Relaxed structures from a DFT study of SiH3F adsorbed on Si-terminated MnP-type RhSi(011) (axes b < a < c)

They can include metastable forms and reference structures, such as a clean host or a free molecule. Learned potentials proposed many of the starting structures, and made any amorphous part.

A slab (FH3Rh48Si49), relaxed in rev-vdW-DF2 with the first 48 atoms held:
101
Lattice="13.2151 0 0 -5.5688 11.9845 0 0 0 25" pbc="T T F"
Si 12.645 1.027 6
Si 5.431 1.414 6
Si 7.949 4.023 6
Si 0.735 4.41 6
Si 3.253 7.019 6
Si 9.255 7.406 6
Si -1.443 10.016 6
Si 4.559 10.403 6
Rh 10.353 0.718 6.726
Rh 1.421 2.201 6.726
Rh 5.657 3.714 6.726
Rh 9.94 5.197 6.726
Rh 0.961 6.71 6.726
Rh 5.244 8.194 6.726
Rh -3.735 9.707 6.726
Rh 0.548 11.19 6.726
Rh 3.475 0.243 6.992
Rh 7.711 1.756 6.992
Rh -1.221 3.239 6.992
Rh 3.015 4.752 6.992
Rh 7.298 6.235 6.992
Rh -1.681 7.748 6.992
Rh 2.602 9.231 6.992
Rh 6.838 10.744 6.992
Si 3.701 2.543 7.718
Si 9.702 2.93 7.718
Si -0.995 5.539 7.718
Si 5.006 5.926 7.718
Si 7.524 8.535 7.718
Si 0.31 8.922 7.718
Si 2.828 11.531 7.718
Si -4.386 11.918 7.718
Si 0.161 2.173 8.795
Si 6.162 2.559 8.795
Si 8.68 5.169 8.795
Si 1.466 5.556 8.795
Si 3.984 8.165 8.795
Si -3.23 8.552 8.795
Si -0.712 11.161 8.795
Si 5.289 11.548 8.795
Rh 6.848 0.35 9.521
Rh 11.084 1.863 9.521
Rh 2.152 3.346 9.521
Rh 6.388 4.859 9.521
Rh -2.544 6.343 9.521
Rh 1.692 7.856 9.521
Rh 5.975 9.339 9.521
Rh -3.004 10.852 9.521
Rh 4.222 1.395 9.728
Rh 8.447 2.924 9.739
Rh -0.468 4.401 9.744
Rh 8.044 7.386 9.73
Rh -0.945 8.909 9.727
Rh 3.347 10.383 9.738
Rh 7.57 11.912 9.737
Rh 3.744 5.905 9.752
Si 9.128 0.711 10.487
Si 1.933 1.078 10.466
Si 4.432 3.699 10.481
Si 10.459 4.075 10.499
Si -0.249 6.694 10.498
Si 5.755 7.078 10.476
Si 8.252 9.693 10.48
Si 1.054 10.071 10.484
Si 0.898 3.448 11.616
Si 2.285 6.791 11.637
Si 5.618 0.47 11.661
Si 11.691 0.812 11.665
Si 7.002 3.793 11.661
Si 9.442 6.439 11.66
Si 4.735 9.461 11.666
Si -2.38 9.754 11.652
Rh 3.313 0.153 12.242
Rh -1.662 7.534 12.227
Rh 7.709 1.586 12.271
Rh -1.386 3.167 12.297
Rh 7.135 6.163 12.265
Rh 2.43 9.146 12.279
Rh 6.841 10.572 12.26
Rh 2.96 4.585 12.354
Rh 0.713 1.166 12.484
Rh 4.999 2.648 12.505
Rh 9.225 4.157 12.496
Rh 4.527 7.16 12.478
Rh 8.843 8.618 12.499
Rh -0.162 10.156 12.501
Rh 4.142 11.636 12.508
Rh 0.324 5.588 12.752
Si 2.71 2.31 13.029
Si 5.237 4.954 13.041
Si 6.53 8.339 13.029
Si -4.147 10.928 13.032
Si 1.838 11.333 13.039
Si 9.943 1.957 13.092
Si 0.52 7.959 13.075
Si -2.059 5.366 13.208
H 1.737 5.012 13.636
Si -0.286 5.046 14.926
H -1.974 5.286 14.906
H -0.262 3.729 15.628
F 0.08 6.132 16.067

A slab (FH3Rh48Si49), relaxed in rev-vdW-DF2 with the first 48 atoms held:
101
Lattice="13.2151 0 0 -5.5688 11.9845 0 0 0 25" pbc="T T F"
Si 12.645 1.027 6
Si 5.431 1.414 6
Si 7.949 4.023 6
Si 0.735 4.41 6
Si 3.253 7.019 6
Si 9.255 7.406 6
Si -1.443 10.016 6
Si 4.559 10.403 6
Rh 10.353 0.718 6.726
Rh 1.421 2.201 6.726
Rh 5.657 3.714 6.726
Rh 9.94 5.197 6.726
Rh 0.961 6.71 6.726
Rh 5.244 8.194 6.726
Rh -3.735 9.707 6.726
Rh 0.548 11.19 6.726
Rh 3.475 0.243 6.992
Rh 7.711 1.756 6.992
Rh -1.221 3.239 6.992
Rh 3.015 4.752 6.992
Rh 7.298 6.235 6.992
Rh -1.681 7.748 6.992
Rh 2.602 9.231 6.992
Rh 6.838 10.744 6.992
Si 3.701 2.543 7.718
Si 9.702 2.93 7.718
Si -0.995 5.539 7.718
Si 5.006 5.926 7.718
Si 7.524 8.535 7.718
Si 0.31 8.922 7.718
Si 2.828 11.531 7.718
Si -4.386 11.918 7.718
Si 0.161 2.173 8.795
Si 6.162 2.559 8.795
Si 8.68 5.169 8.795
Si 1.466 5.556 8.795
Si 3.984 8.165 8.795
Si -3.23 8.552 8.795
Si -0.712 11.161 8.795
Si 5.289 11.548 8.795
Rh 6.848 0.35 9.521
Rh 11.084 1.863 9.521
Rh 2.152 3.346 9.521
Rh 6.388 4.859 9.521
Rh -2.544 6.343 9.521
Rh 1.692 7.856 9.521
Rh 5.975 9.339 9.521
Rh -3.004 10.852 9.521
Rh 4.221 1.394 9.729
Rh 8.443 2.917 9.735
Rh -0.473 4.395 9.736
Rh 3.747 5.911 9.73
Rh 8.048 7.389 9.734
Rh -0.944 8.914 9.745
Rh 3.344 10.386 9.73
Rh 7.569 11.907 9.729
Si 9.127 0.707 10.48
Si 1.929 1.087 10.479
Si 4.432 3.703 10.48
Si 10.45 4.082 10.485
Si -0.267 6.7 10.497
Si 5.752 7.074 10.483
Si 8.252 9.697 10.475
Si 1.03 10.091 10.525
Si 5.627 0.442 11.645
Si 2.323 6.78 11.646
Si -2.365 9.784 11.638
Si 11.714 0.801 11.662
Si 0.927 3.469 11.663
Si 7.023 3.795 11.663
Si 9.459 6.458 11.661
Si 4.734 9.448 11.654
Rh 2.416 9.168 12.25
Rh 3.33 0.161 12.266
Rh 7.712 1.571 12.269
Rh -1.371 3.171 12.272
Rh 3.028 4.577 12.268
Rh 7.149 6.168 12.264
Rh -1.667 7.579 12.287
Rh 6.842 10.567 12.252
Rh 0.726 1.167 12.504
Rh 5.029 2.635 12.49
Rh 9.246 4.168 12.508
Rh 0.327 5.64 12.522
Rh 4.54 7.161 12.504
Rh 8.854 8.637 12.492
Rh 4.152 11.625 12.498
Rh -0.212 10.161 12.789
Si 9.943 1.952 13.037
Si 2.724 2.346 13.031
Si 5.254 4.946 13.042
Si 6.541 8.341 13.037
Si -4.15 10.939 13.029
Si -1.975 5.347 13.072
Si 0.595 7.915 13.081
Si 1.873 11.332 13.062
H -1.022 9.602 14.13
H 5.213 0.626 14.903
Si -0.736 11.163 14.965
H -2.103 11.069 15.566
F 0.283 10.526 16.067

A slab (FH3Rh48Si49), relaxed in rev-vdW-DF2 with the first 48 atoms held:
101
Lattice="13.2151 0 0 -5.5688 11.9845 0 0 0 25" pbc="T T F"
Si 12.645 1.027 6
Si 5.431 1.414 6
Si 7.949 4.023 6
Si 0.735 4.41 6
Si 3.253 7.019 6
Si 9.255 7.406 6
Si -1.443 10.016 6
Si 4.559 10.403 6
Rh 10.353 0.718 6.726
Rh 1.421 2.201 6.726
Rh 5.657 3.714 6.726
Rh 9.94 5.197 6.726
Rh 0.961 6.71 6.726
Rh 5.244 8.194 6.726
Rh -3.735 9.707 6.726
Rh 0.548 11.19 6.726
Rh 3.475 0.243 6.992
Rh 7.711 1.756 6.992
Rh -1.221 3.239 6.992
Rh 3.015 4.752 6.992
Rh 7.298 6.235 6.992
Rh -1.681 7.748 6.992
Rh 2.602 9.231 6.992
Rh 6.838 10.744 6.992
Si 3.701 2.543 7.718
Si 9.702 2.93 7.718
Si -0.995 5.539 7.718
Si 5.006 5.926 7.718
Si 7.524 8.535 7.718
Si 0.31 8.922 7.718
Si 2.828 11.531 7.718
Si -4.386 11.918 7.718
Si 0.161 2.173 8.795
Si 6.162 2.559 8.795
Si 8.68 5.169 8.795
Si 1.466 5.556 8.795
Si 3.984 8.165 8.795
Si -3.23 8.552 8.795
Si -0.712 11.161 8.795
Si 5.289 11.548 8.795
Rh 6.848 0.35 9.521
Rh 11.084 1.863 9.521
Rh 2.152 3.346 9.521
Rh 6.388 4.859 9.521
Rh -2.544 6.343 9.521
Rh 1.692 7.856 9.521
Rh 5.975 9.339 9.521
Rh -3.004 10.852 9.521
Rh 8.44 2.922 9.726
Rh -0.478 4.392 9.73
Rh 3.749 5.912 9.733
Rh 8.045 7.388 9.727
Rh -0.951 8.912 9.731
Rh 3.35 10.385 9.728
Rh 7.57 11.909 9.736
Rh 4.226 1.41 9.752
Si 9.126 0.712 10.48
Si 1.926 1.087 10.487
Si 4.454 3.696 10.53
Si 10.443 4.082 10.481
Si -0.269 6.699 10.481
Si 5.757 7.075 10.472
Si 8.252 9.696 10.485
Si 1.055 10.069 10.47
Si 5.611 0.452 11.629
Si 0.912 3.464 11.646
Si 11.702 0.799 11.662
Si 6.967 3.808 11.674
Si 9.435 6.467 11.661
Si 2.311 6.763 11.657
Si 4.748 9.459 11.663
Si -2.389 9.794 11.661
Rh 2.438 9.154 12.244
Rh 3.311 0.188 12.268
Rh 7.701 1.585 12.252
Rh -1.389 3.173 12.263
Rh 3.042 4.547 12.274
Rh 7.137 6.174 12.253
Rh -1.678 7.579 12.264
Rh 6.837 10.573 12.271
Rh 0.706 1.17 12.508
Rh 9.218 4.17 12.491
Rh 0.32 5.63 12.503
Rh 4.524 7.17 12.473
Rh 8.84 8.643 12.507
Rh -0.161 10.161 12.491
Rh 4.14 11.633 12.503
Rh 5.028 2.592 12.752
Si 9.928 1.961 13.037
Si -1.993 5.346 13.039
Si 0.549 7.942 13.036
Si 1.843 11.326 13.021
Si 2.65 2.365 13.087
Si 6.533 8.334 13.05
Si -4.149 10.946 13.058
Si 5.234 5.025 13.17
H 5.228 1.631 14.157
H 5.481 4.847 14.823
Si 5.392 3.165 14.957
F 6.823 2.981 15.671
H 4.34 3.19 16.009

A slab (FH3Rh48Si49), relaxed in rev-vdW-DF2 with the first 48 atoms held:
101
Lattice="13.2151 0 0 -5.5688 11.9845 0 0 0 25" pbc="T T F"
Si 12.645 1.027 6
Si 5.431 1.414 6
Si 7.949 4.023 6
Si 0.735 4.41 6
Si 3.253 7.019 6
Si 9.255 7.406 6
Si -1.443 10.016 6
Si 4.559 10.403 6
Rh 10.353 0.718 6.726
Rh 1.421 2.201 6.726
Rh 5.657 3.714 6.726
Rh 9.94 5.197 6.726
Rh 0.961 6.71 6.726
Rh 5.244 8.194 6.726
Rh -3.735 9.707 6.726
Rh 0.548 11.19 6.726
Rh 3.475 0.243 6.992
Rh 7.711 1.756 6.992
Rh -1.221 3.239 6.992
Rh 3.015 4.752 6.992
Rh 7.298 6.235 6.992
Rh -1.681 7.748 6.992
Rh 2.602 9.231 6.992
Rh 6.838 10.744 6.992
Si 3.701 2.543 7.718
Si 9.702 2.93 7.718
Si -0.995 5.539 7.718
Si 5.006 5.926 7.718
Si 7.524 8.535 7.718
Si 0.31 8.922 7.718
Si 2.828 11.531 7.718
Si -4.386 11.918 7.718
Si 0.161 2.173 8.795
Si 6.162 2.559 8.795
Si 8.68 5.169 8.795
Si 1.466 5.556 8.795
Si 3.984 8.165 8.795
Si -3.23 8.552 8.795
Si -0.712 11.161 8.795
Si 5.289 11.548 8.795
Rh 6.848 0.35 9.521
Rh 11.084 1.863 9.521
Rh 2.152 3.346 9.521
Rh 6.388 4.859 9.521
Rh -2.544 6.343 9.521
Rh 1.692 7.856 9.521
Rh 5.975 9.339 9.521
Rh -3.004 10.852 9.521
Rh 4.223 1.403 9.745
Rh 8.441 2.918 9.728
Rh -0.478 4.391 9.73
Rh 3.751 5.91 9.733
Rh 8.044 7.388 9.734
Rh -0.95 8.914 9.734
Rh 3.349 10.385 9.73
Rh 7.571 11.91 9.736
Si 9.127 0.71 10.481
Si 1.929 1.084 10.493
Si 4.459 3.686 10.531
Si 10.447 4.082 10.48
Si -0.267 6.699 10.484
Si 5.75 7.078 10.478
Si 8.254 9.699 10.486
Si 1.056 10.073 10.476
Si 5.613 0.486 11.64
Si 0.91 3.467 11.645
Si 6.985 3.79 11.647
Si 11.709 0.805 11.663
Si 9.439 6.47 11.663
Si 2.313 6.777 11.654
Si 4.746 9.464 11.662
Si -2.387 9.801 11.66
Rh 3.318 0.185 12.281
Rh 7.703 1.593 12.267
Rh -1.384 3.176 12.269
Rh 3.039 4.558 12.257
Rh 7.133 6.16 12.266
Rh -1.676 7.585 12.266
Rh 2.44 9.159 12.254
Rh 6.842 10.58 12.272
Rh 0.717 1.174 12.518
Rh 9.227 4.174 12.489
Rh 0.322 5.638 12.506
Rh 4.534 7.168 12.496
Rh 8.841 8.645 12.508
Rh -0.157 10.174 12.494
Rh 4.141 11.638 12.505
Rh 5.043 2.591 12.814
Si 9.938 1.961 13.038
Si -1.988 5.352 13.042
Si 0.549 7.95 13.037
Si 6.538 8.343 13.036
Si 1.844 11.332 13.029
Si 2.664 2.374 13.076
Si 5.232 4.98 13.057
Si -4.145 10.949 13.07
H 4.833 1.653 14.165
H 7.269 3.56 14.942
Si 6.135 2.581 15.004
F 6.789 1.183 15.541
H 5.231 3.026 16.108

A slab (FH3Rh48Si49), relaxed in rev-vdW-DF2 with the first 48 atoms held:
101
Lattice="13.2151 0 0 -5.5688 11.9845 0 0 0 25" pbc="T T F"
Si 12.645 1.027 6
Si 5.431 1.414 6
Si 7.949 4.023 6
Si 0.735 4.41 6
Si 3.253 7.019 6
Si 9.255 7.406 6
Si -1.443 10.016 6
Si 4.559 10.403 6
Rh 10.353 0.718 6.726
Rh 1.421 2.201 6.726
Rh 5.657 3.714 6.726
Rh 9.94 5.197 6.726
Rh 0.961 6.71 6.726
Rh 5.244 8.194 6.726
Rh -3.735 9.707 6.726
Rh 0.548 11.19 6.726
Rh 3.475 0.243 6.992
Rh 7.711 1.756 6.992
Rh -1.221 3.239 6.992
Rh 3.015 4.752 6.992
Rh 7.298 6.235 6.992
Rh -1.681 7.748 6.992
Rh 2.602 9.231 6.992
Rh 6.838 10.744 6.992
Si 3.701 2.543 7.718
Si 9.702 2.93 7.718
Si -0.995 5.539 7.718
Si 5.006 5.926 7.718
Si 7.524 8.535 7.718
Si 0.31 8.922 7.718
Si 2.828 11.531 7.718
Si -4.386 11.918 7.718
Si 0.161 2.173 8.795
Si 6.162 2.559 8.795
Si 8.68 5.169 8.795
Si 1.466 5.556 8.795
Si 3.984 8.165 8.795
Si -3.23 8.552 8.795
Si -0.712 11.161 8.795
Si 5.289 11.548 8.795
Rh 6.848 0.35 9.521
Rh 11.084 1.863 9.521
Rh 2.152 3.346 9.521
Rh 6.388 4.859 9.521
Rh -2.544 6.343 9.521
Rh 1.692 7.856 9.521
Rh 5.975 9.339 9.521
Rh -3.004 10.852 9.521
Rh 4.216 1.396 9.735
Rh 8.442 2.92 9.729
Rh -0.472 4.393 9.728
Rh 3.747 5.916 9.732
Rh 8.046 7.387 9.731
Rh -0.949 8.91 9.73
Rh 3.35 10.383 9.731
Rh 7.567 11.903 9.725
Si 9.127 0.708 10.477
Si 1.905 1.085 10.524
Si 4.431 3.704 10.48
Si 10.449 4.083 10.482
Si -0.265 6.701 10.483
Si 5.754 7.077 10.486
Si 8.257 9.696 10.477
Si 1.056 10.072 10.486
Si 5.621 0.472 11.661
Si 11.732 0.811 11.653
Si 0.933 3.467 11.659
Si 7.025 3.806 11.661
Si 9.451 6.468 11.664
Si 2.326 6.8 11.665
Si 4.754 9.461 11.661
Si -2.367 9.793 11.657
Rh 3.32 0.184 12.283
Rh 7.723 1.588 12.259
Rh -1.371 3.183 12.26
Rh 3.029 4.587 12.27
Rh 7.151 6.176 12.271
Rh -1.669 7.584 12.268
Rh 2.454 9.17 12.268
Rh 6.852 10.583 12.254
Rh 5.038 2.653 12.501
Rh 9.246 4.177 12.51
Rh 0.333 5.645 12.502
Rh 4.552 7.175 12.51
Rh 8.848 8.642 12.5
Rh -0.146 10.167 12.511
Rh 4.16 11.64 12.493
Rh 0.724 1.192 12.625
Si 9.945 1.963 13.025
Si 2.755 2.364 13.043
Si 5.258 4.961 13.041
Si -1.971 5.354 13.049
Si 0.558 7.953 13.044
Si -4.127 10.935 13.039
Si 1.854 11.347 13.043
Si 6.549 8.353 13.051
H 0.165 1.545 14.494
F 11.143 1.161 15.639
Si 12.747 1.002 15.769
H 7.495 11.551 15.978
H -0.022 1.853 16.906
